Relaxed crystal structures

Sr3PBr3 (Pm-3m), relaxed in r2SCAN+rVV10:
{"group": "Pm-3m", "cell": {"a": 6.163}, "sites": [["Sr", "3c", 0, 0.5, 0.5], ["P", "1b", 0.5, 0.5, 0.5], ["Br", "3d", 0.5, 0, 0]]}

Sr3NCl3 (Pm-3m), relaxed in r2SCAN+rVV10:
{"group": "Pm-3m", "cell": {"a": 5.693}, "sites": [["Sr", "3c", 0, 0.5, 0.5], ["N", "1b", 0.5, 0.5, 0.5], ["Cl", "3d", 0.5, 0, 0]]}

Ca3PBr3 (Pm-3m), relaxed in r2SCAN+rVV10:
{"group": "Pm-3m", "cell": {"a": 5.835}, "sites": [["Ca", "3c", 0, 0.5, 0.5], ["P", "1b", 0.5, 0.5, 0.5], ["Br", "3d", 0.5, 0, 0]]}

Na3SbSe3 (Pm-3m), relaxed in r2SCAN+rVV10:
{"group": "Pm-3m", "cell": {"a": 5.752}, "sites": [["Se", "3c", 0, 0.5, 0.5], ["Sb", "1b", 0.5, 0.5, 0.5], ["Na", "3d", 0.5, 0, 0]]}
